Relaxed surfaces of Hf4N3 (R-3m)

Miller indices refer to the conventional cell with roughly a = 3.2 Å, c = 31.2 Å. A slab's termination, or an adsorbate's site, needn't be the most stable one. Unless it was free, the lattice is the bulk crystal's, which may come from another functional.

A (10-17) slab (20 Hf and 15 N atoms), relaxed in r2SCAN:
35
Lattice="3.2121 0 0 -1.6061 12.2298 0 0 0 24.9982" pbc="T T F"
N 1.607 0.21 7.56
Hf 1.607 10.917 7.569
Hf 0.001 1.774 7.827
N 1.606 3.37 7.777
N 1.606 6.501 7.876
Hf 0 4.948 8.015
Hf -0.001 8.056 8.099
Hf 1.607 0.047 9.906
N 0 1.665 9.944
Hf 1.606 3.219 10.112
N 0 4.827 10.166
Hf 1.606 6.467 10.205
N -0.001 8.026 10.344
Hf 1.605 9.641 10.363
Hf 0 1.558 12.239
N 1.606 3.161 12.358
Hf 0 4.707 12.435
N 1.606 6.324 12.499
Hf 0 7.942 12.563
N 1.606 9.487 12.64
Hf 0 11.091 12.759
Hf 1.607 3.008 14.636
N 0.001 4.622 14.654
Hf 1.606 6.181 14.793
N 0 7.822 14.832
Hf 1.606 9.43 14.886
Hf -0.001 0.371 15.092
N 0 10.983 15.054
Hf 0.001 4.592 16.9
Hf 0 7.7 16.983
N 1.606 6.147 17.123
N 1.606 9.279 17.221
Hf -0.001 10.875 17.171
N -0.001 0.209 17.438
Hf 1.605 1.732 17.429

A (1 0 -1 10) slab (20 Hf and 15 N atoms), relaxed in r2SCAN:
35
Lattice="3.2121 0 0 0 13.9075 0 0 0 24.357" pbc="T T F"
N 1.606 1.257 7.642
Hf 0 2.841 7.618
N 1.606 12.067 8.039
Hf 0 13.652 8.014
N 1.606 8.921 8.338
Hf 0 10.499 8.36
Hf 0 7.415 8.572
Hf 1.606 4.765 9.512
N 0 3.173 9.759
Hf 1.606 1.618 9.924
N 0 13.902 10.151
Hf 1.606 12.301 10.367
N 0 10.749 10.484
Hf 1.606 9.159 10.688
Hf 0 6.616 11.579
N 1.606 5.016 11.768
Hf 0 3.465 11.94
N 1.606 1.855 12.178
Hf 0 0.244 12.417
N 1.606 12.601 12.589
Hf 0 11.001 12.778
Hf 1.606 8.458 13.669
N 0 6.868 13.873
Hf 1.606 5.316 13.99
N 0 3.715 14.206
Hf 1.606 2.091 14.433
N 0 0.537 14.598
Hf 1.606 12.852 14.845
Hf 0 10.202 15.785
Hf 0 7.118 15.997
N 1.606 8.695 16.019
Hf 0 3.965 16.343
N 1.606 5.55 16.318
Hf 0 0.869 16.739
N 1.606 2.453 16.715

A (10-14) slab (16 Hf and 12 N atoms), relaxed in r2SCAN:
28
Lattice="3.2121 0 0 0 11.0088 0 0 0 25.4627" pbc="T T F"
Hf 0 3.849 7.6
N 1.606 5.228 7.873
Hf 0 6.66 8.538
N 1.606 8.214 8.834
Hf 0 9.665 9.364
N 1.606 0.157 9.679
Hf 0 1.737 10.002
Hf 1.606 4.48 10.137
N 0 6.072 10.582
Hf 1.606 7.529 11.095
N 0 9.125 11.374
Hf 1.606 10.702 11.89
N 0 1.217 12.17
Hf 1.606 2.726 12.678
Hf 0 5.472 12.785
N 1.606 6.98 13.293
Hf 0 8.505 13.573
N 1.606 10.081 14.089
Hf 0 0.668 14.368
N 1.606 2.125 14.88
Hf 0 3.718 15.326
Hf 1.606 6.46 15.461
N 0 8.04 15.783
Hf 1.606 9.541 16.098
N 0 10.992 16.629
Hf 1.606 1.537 16.924
N 0 2.969 17.59
Hf 1.606 4.348 17.862
